Relaxed structures: P-3m1 SnS2(0001) on P42/mnm MgF2(110)

7 cells of SnS2(0001) on 4 of MgF2(110), with [1-100] along [001]; the film is strained by +1.2% and −4.6% in the plane and +1.5% along its normal. The learned potential PET-MAD placed the film on the substrate, for up to three pairs of terminations. DFT then relaxed up to 6 Å on each side of the interface, with the rest of the substrate held and the rest of the film rigid, and the same atoms of each slab alone.

The interface (96 F, 48 Mg, 56 S and 28 Sn atoms), relaxed in r2SCAN+rVV10:
228
Lattice="-6.0533 0 0 -3.0267 -12.9721 0 0 0 56" pbc="T T F"
F -6.056 -12.966 6.808
F -3.029 -12.966 6.808
F -6.056 -6.48 6.808
F -3.029 -6.48 6.808
F -7.565 -10.955 8.007
F -4.538 -10.955 8.007
F -7.565 -8.503 7.995
F -4.538 -8.503 7.995
Mg -4.542 -6.486 7.959
Mg -1.515 -6.486 7.959
F -4.538 -4.469 8.007
F -1.512 -4.469 8.007
F -4.538 -2.017 7.995
F -1.511 -2.017 7.995
Mg -4.542 0.001 7.959
Mg -1.515 0.001 7.959
Mg -6.052 -9.729 8.214
Mg -3.025 -9.729 8.214
Mg -6.052 -3.243 8.214
Mg -3.025 -3.243 8.214
F -6.055 -6.49 9.365
F -3.029 -6.49 9.365
F -3.029 -0.004 9.365
F -0.002 -0.004 9.365
F -6.053 -9.724 10.121
F -3.027 -9.724 10.121
F -6.053 -3.238 10.121
F -3.027 -3.238 10.121
Mg -6.053 -6.486 11.338
Mg -3.026 -6.486 11.338
Mg -3.026 0 11.338
Mg 0 0 11.338
F -7.566 -11.684 11.37
F -4.54 -11.684 11.37
Mg -7.567 -9.727 11.418
Mg -4.54 -9.727 11.418
F -7.566 -7.771 11.376
F -4.539 -7.771 11.376
F -4.54 -5.198 11.37
F -1.513 -5.198 11.37
Mg -4.54 -3.241 11.418
Mg -1.513 -3.241 11.418
F -4.539 -1.285 11.376
F -1.513 -1.285 11.376
F -6.053 -9.729 12.668
F -3.027 -9.729 12.668
F -6.053 -3.243 12.668
F -3.027 -3.243 12.668
F -6.053 -6.486 13.352
F -3.027 -6.486 13.352
F -3.027 0 13.352
F 0 0 13.352
F -7.567 -11.009 14.632
F -4.54 -11.009 14.632
Mg -6.053 -9.729 14.632
Mg -3.027 -9.729 14.632
F -7.567 -8.45 14.632
F -4.54 -8.45 14.632
Mg -4.54 -6.486 14.632
Mg -1.513 -6.486 14.632
F -4.54 -4.523 14.632
F -1.513 -4.523 14.632
Mg -6.053 -3.243 14.632
Mg -3.027 -3.243 14.632
F -4.54 -1.963 14.632
F -1.513 -1.963 14.632
Mg -4.54 0 14.632
Mg -1.513 0 14.632
F -6.053 -6.486 15.911
F -3.027 -6.486 15.911
F -3.027 0 15.911
F 0 0 15.911
F -6.053 -9.729 16.595
F -3.027 -9.729 16.595
F -6.053 -3.243 16.595
F -3.027 -3.243 16.595
F -7.567 -11.693 17.875
F -4.54 -11.693 17.875
Mg -7.567 -9.729 17.875
Mg -4.54 -9.729 17.875
F -7.567 -7.766 17.875
F -4.54 -7.766 17.875
Mg -6.053 -6.486 17.875
Mg -3.027 -6.486 17.875
F -4.54 -5.206 17.875
F -1.513 -5.206 17.875
Mg -4.54 -3.243 17.875
Mg -1.513 -3.243 17.875
F -4.54 -1.28 17.875
F -1.513 -1.28 17.875
Mg -3.027 0 17.875
Mg 0 0 17.875
F -6.053 -9.729 19.154
F -3.027 -9.729 19.154
F -6.053 -3.243 19.154
F -3.027 -3.243 19.154
F -6.053 -6.486 19.838
F -3.027 -6.486 19.838
F -3.027 0 19.838
F 0 0 19.838
F -7.567 -11.015 21.13
F -4.54 -11.017 21.125
F -7.567 -8.445 21.129
F -4.54 -8.443 21.124
Mg -4.54 -6.486 21.1
Mg -1.513 -6.488 21.101
F -4.54 -4.529 21.128
F -1.514 -4.531 21.129
F -4.54 -1.958 21.128
F -1.513 -1.958 21.125
Mg -4.54 0 21.101
Mg -1.514 -0.002 21.1
Mg -6.052 -9.73 21.159
Mg -3.028 -9.73 21.159
Mg -6.054 -3.244 21.16
Mg -3.027 -3.244 21.16
F -6.053 -6.488 22.4
F -3.028 -6.489 22.399
F -3.026 -0.003 22.4
F -0.002 -0.002 22.399
F -6.046 -9.729 23.122
F -3.036 -9.729 23.122
F -6.056 -3.243 23.124
F -3.027 -3.243 23.124
Mg -6.054 -6.487 24.325
Mg -3.029 -6.489 24.323
Mg -3.027 -0.002 24.325
Mg -0.003 -0.001 24.323
F -7.568 -11.743 24.473
F -4.541 -11.744 24.508
Mg -7.569 -9.731 24.511
Mg -4.541 -9.731 24.538
F -7.567 -7.719 24.473
F -4.542 -7.716 24.515
F -4.54 -5.255 24.476
F -1.516 -5.261 24.51
Mg -4.542 -3.244 24.524
Mg -1.515 -3.246 24.528
F -4.542 -1.228 24.508
F -1.514 -1.234 24.483
F -6.071 -9.734 25.663
F -3.013 -9.732 25.665
F -6.053 -3.251 25.667
F -3.031 -3.24 25.666
S -7.624 -11.516 28.127
S -7.622 -7.781 28.125
S -4.593 -5.949 28.115
S -4.6 -2.213 28.144
S -1.568 -0.376 28.111
S -4.602 -9.643 28.17
S -1.574 -4.112 28.151
Sn -5.597 -11.499 29.624
Sn -2.575 -9.648 29.608
Sn -5.596 -7.795 29.629
Sn -2.561 -5.943 29.632
Sn -5.601 -4.085 29.608
Sn -2.574 -2.238 29.608
Sn -5.589 -0.381 29.629
S -3.564 -11.509 31.104
S -6.613 -9.648 31.103
S -3.56 -7.787 31.107
S -6.576 -5.943 31.111
S -3.58 -4.088 31.098
S -0.552 -2.232 31.097
S -3.55 -0.38 31.107
S -5.73 -11.499 34.225
S -2.703 -9.646 34.225
S -5.73 -7.792 34.225
S -2.703 -5.939 34.225
S -5.73 -4.086 34.225
S -2.703 -2.233 34.225
S -5.73 -0.38 34.225
Sn -3.705 -11.499 35.713
Sn -6.732 -9.646 35.713
Sn -3.705 -7.793 35.713
Sn -6.732 -5.94 35.713
Sn -3.705 -4.086 35.713
Sn -0.678 -2.233 35.713
Sn -3.705 -0.38 35.713
S -7.734 -11.499 37.2
S -4.707 -9.646 37.2
S -7.734 -7.793 37.2
S -4.707 -5.94 37.2
S -1.68 -4.087 37.2
S -4.707 -2.233 37.2
S -1.68 -0.38 37.2
S -5.73 -11.499 40.241
S -2.703 -9.646 40.241
S -5.73 -7.792 40.241
S -2.703 -5.939 40.241
S -5.73 -4.086 40.241
S -2.703 -2.233 40.241
S -5.73 -0.38 40.241
Sn -3.705 -11.499 41.73
Sn -6.732 -9.646 41.73
Sn -3.705 -7.793 41.73
Sn -6.732 -5.94 41.73
Sn -3.705 -4.086 41.73
Sn -0.678 -2.233 41.73
Sn -3.705 -0.38 41.73
S -7.734 -11.499 43.216
S -4.707 -9.646 43.216
S -7.734 -7.793 43.216
S -4.707 -5.94 43.216
S -1.68 -4.087 43.216
S -4.707 -2.233 43.216
S -1.68 -0.38 43.216
S -5.621 -11.499 46.25
S -2.594 -9.646 46.25
S -5.621 -7.793 46.25
S -2.594 -5.939 46.25
S -5.621 -4.086 46.25
S -2.595 -2.233 46.25
S -5.621 -0.38 46.25
Sn -3.591 -11.499 47.736
Sn -6.618 -9.646 47.736
Sn -3.591 -7.793 47.736
Sn -6.618 -5.94 47.736
Sn -3.591 -4.087 47.736
Sn -0.565 -2.233 47.736
Sn -3.591 -0.38 47.736
S -7.617 -11.5 49.223
S -4.591 -9.647 49.223
S -7.617 -7.794 49.223
S -4.591 -5.941 49.223
S -1.564 -4.087 49.223
S -4.591 -2.234 49.223
S -1.564 -0.381 49.223

The strained slab of P-3m1 SnS2(0001) alone (56 S and 28 Sn atoms), relaxed in r2SCAN+rVV10:
84
Lattice="-6.0533 0 0 -3.0267 -12.9721 0 0 0 34.56" pbc="T T F"
S -7.635 -11.504 6.752
S -4.608 -9.65 6.752
S -7.633 -7.795 6.752
S -4.606 -5.944 6.753
S -1.58 -4.092 6.752
S -4.607 -2.237 6.752
S -1.579 -0.385 6.751
Sn -5.606 -11.503 8.237
Sn -2.577 -9.649 8.239
Sn -5.604 -7.795 8.239
Sn -2.577 -5.942 8.239
Sn -5.605 -4.09 8.239
Sn -2.576 -2.237 8.238
Sn -5.605 -0.384 8.239
S -3.58 -11.504 9.726
S -6.606 -9.65 9.727
S -3.577 -7.797 9.728
S -6.604 -5.945 9.728
S -3.578 -4.09 9.727
S -0.552 -2.238 9.728
S -3.577 -0.385 9.725
S -5.696 -11.499 12.81
S -2.67 -9.646 12.81
S -5.696 -7.793 12.81
S -2.67 -5.94 12.81
S -5.697 -4.087 12.81
S -2.67 -2.234 12.81
S -5.696 -0.381 12.81
Sn -3.672 -11.5 14.299
Sn -6.699 -9.647 14.299
Sn -3.672 -7.793 14.299
Sn -6.699 -5.94 14.299
Sn -3.672 -4.087 14.299
Sn -0.645 -2.234 14.299
Sn -3.672 -0.381 14.299
S -7.701 -11.5 15.785
S -4.674 -9.647 15.785
S -7.701 -7.794 15.785
S -4.674 -5.94 15.785
S -1.647 -4.087 15.785
S -4.674 -2.234 15.785
S -1.647 -0.381 15.785
S -5.696 -11.499 18.827
S -2.67 -9.646 18.827
S -5.696 -7.793 18.827
S -2.67 -5.94 18.827
S -5.697 -4.087 18.827
S -2.67 -2.234 18.827
S -5.696 -0.381 18.827
Sn -3.672 -11.5 20.315
Sn -6.699 -9.647 20.315
Sn -3.672 -7.793 20.315
Sn -6.699 -5.94 20.315
Sn -3.672 -4.087 20.315
Sn -0.645 -2.234 20.315
Sn -3.672 -0.381 20.315
S -7.701 -11.5 21.802
S -4.674 -9.647 21.802
S -7.701 -7.794 21.802
S -4.674 -5.94 21.802
S -1.647 -4.087 21.802
S -4.674 -2.234 21.802
S -1.647 -0.381 21.802
S -5.588 -11.5 24.835
S -2.561 -9.647 24.835
S -5.588 -7.793 24.835
S -2.561 -5.94 24.835
S -5.588 -4.087 24.835
S -2.561 -2.234 24.835
S -5.588 -0.381 24.835
Sn -3.558 -11.5 26.322
Sn -6.585 -9.647 26.322
Sn -3.558 -7.794 26.322
Sn -6.585 -5.941 26.322
Sn -3.558 -4.087 26.322
Sn -0.531 -2.234 26.322
Sn -3.558 -0.381 26.322
S -7.584 -11.501 27.809
S -4.558 -9.648 27.809
S -7.584 -7.795 27.809
S -4.558 -5.941 27.809
S -1.531 -4.088 27.809
S -4.558 -2.235 27.809
S -1.531 -0.382 27.809
